Relaxed structures: Fm-3m NaBr(100) on R-3m CuRhO2(01-12)

2 cells of NaBr(100) on 2 of CuRhO2(01-12), with [010] along [01-1-1]; the film is strained by +4.3% and +1.2% in the plane and −0.9% along its normal. The learned potential PET-MAD placed the film on the substrate, for up to three pairs of terminations. DFT then relaxed up to 6 Å on each side of the interface, with the rest of the substrate held and the rest of the film rigid, and the same atoms of each slab alone.

The interface (14 Br, 18 Cu, 14 Na, 36 O and 18 Rh atoms), relaxed in r2SCAN+rVV10:
100
Lattice="0 5.9614 0 -6.1438 0 0 0 0 56" pbc="T T F"
O -3.076 1.341 7.611
O -0.004 1.341 7.611
Rh -4.612 2.519 8.083
Rh -1.54 2.519 8.083
Cu -3.076 5.627 8.271
Cu -0.004 5.627 8.271
O -3.076 3.828 8.604
O -0.004 3.828 8.604
O -4.607 2.162 10.046
O -1.535 2.162 10.046
Cu -4.605 0.379 10.508
Cu -1.533 0.379 10.508
Rh -3.073 3.388 10.599
Rh -0.001 3.388 10.599
O -4.609 4.618 11.145
O -1.537 4.618 11.145
O -3.072 2.958 12.607
O 0 2.958 12.607
Cu -3.072 1.212 13.151
Cu 0 1.212 13.151
Rh -4.608 4.193 13.151
Rh -1.536 4.193 13.151
O -3.072 5.429 13.695
O 0 5.429 13.695
O -4.608 3.749 15.147
O -1.536 3.749 15.147
Cu -4.608 2.004 15.691
Cu -1.536 2.004 15.691
Rh -3.072 4.985 15.691
Rh 0 4.985 15.691
O -4.608 0.259 16.235
O -1.536 0.259 16.235
O -3.072 4.541 17.687
O 0 4.541 17.687
Cu -3.072 2.796 18.231
Cu 0 2.796 18.231
Rh -4.608 5.776 18.231
Rh -1.536 5.776 18.231
O -3.072 1.05 18.775
O 0 1.05 18.775
O -4.608 5.332 20.227
O -1.536 5.332 20.227
Rh -3.072 0.606 20.771
Rh 0 0.606 20.771
Cu -4.608 3.587 20.771
Cu -1.536 3.587 20.771
O -4.608 1.841 21.315
O -1.536 1.841 21.315
O -3.072 0.163 22.767
O 0 0.163 22.767
Rh -4.608 1.398 23.311
Rh -1.536 1.398 23.311
Cu -3.072 4.378 23.311
Cu 0 4.378 23.311
O -3.072 2.633 23.855
O 0 2.633 23.855
O -4.608 0.949 25.302
O -1.536 0.941 25.304
Rh -3.066 2.176 25.859
Rh -0.007 2.176 25.859
Cu -4.609 5.179 25.927
Cu -1.536 5.162 25.926
O -4.609 3.408 26.441
O -1.537 3.386 26.448
O -3.04 1.667 27.815
O -0.034 1.667 27.815
Cu -6.119 5.815 28.06
Cu -3.099 5.815 28.06
Rh -4.609 2.853 28.368
Rh -1.537 2.986 28.448
O -6.088 4.173 28.818
O -3.13 4.173 28.818
Br -4.611 1.172 30.645
Na -1.541 0.126 30.673
Na -4.612 4.171 30.812
Br -1.538 3.026 31.037
Br -1.553 0.466 33.725
Na -4.627 0.771 33.691
Br -4.624 3.73 33.734
Na -1.556 3.483 33.827
Br -4.626 0.61 36.668
Na -1.554 0.61 36.668
Na -4.626 3.591 36.668
Br -1.554 3.591 36.668
Na -4.626 0.61 39.587
Br -1.554 0.61 39.587
Br -4.626 3.591 39.587
Na -1.554 3.591 39.587
Br -4.626 0.61 42.507
Na -1.554 0.61 42.507
Na -4.626 3.591 42.507
Br -1.554 3.591 42.507
Na -4.612 0.617 45.45
Br -1.555 0.61 45.414
Br -4.627 3.591 45.414
Na -1.54 3.597 45.45
Na -1.548 0.611 48.287
Na -4.62 3.592 48.287
Br -4.622 0.609 48.407
Br -1.55 3.59 48.407

The strained slab of Fm-3m NaBr(100) alone (14 Br and 14 Na atoms), relaxed in r2SCAN+rVV10:
28
Lattice="0 5.9614 0 -6.1438 0 0 0 0 30.72" pbc="T T F"
Br -4.629 0.582 6.542
Br -1.558 3.571 6.542
Na -1.553 0.59 6.666
Na -4.63 3.567 6.661
Na -4.631 0.584 9.49
Br -1.561 0.585 9.532
Br -4.634 3.565 9.53
Na -1.56 3.566 9.49
Br -4.637 0.585 12.44
Na -1.565 0.585 12.44
Na -4.637 3.566 12.44
Br -1.565 3.566 12.44
Na -4.637 0.585 15.359
Br -1.565 0.585 15.359
Br -4.637 3.566 15.359
Na -1.565 3.566 15.359
Br -4.637 0.585 18.279
Na -1.565 0.585 18.279
Na -4.637 3.566 18.279
Br -1.565 3.566 18.279
Na -4.623 0.591 21.222
Br -1.566 0.584 21.186
Br -4.638 3.565 21.186
Na -1.551 3.572 21.222
Na -1.56 0.586 24.059
Na -4.632 3.566 24.059
Br -4.633 0.583 24.178
Br -1.562 3.564 24.178
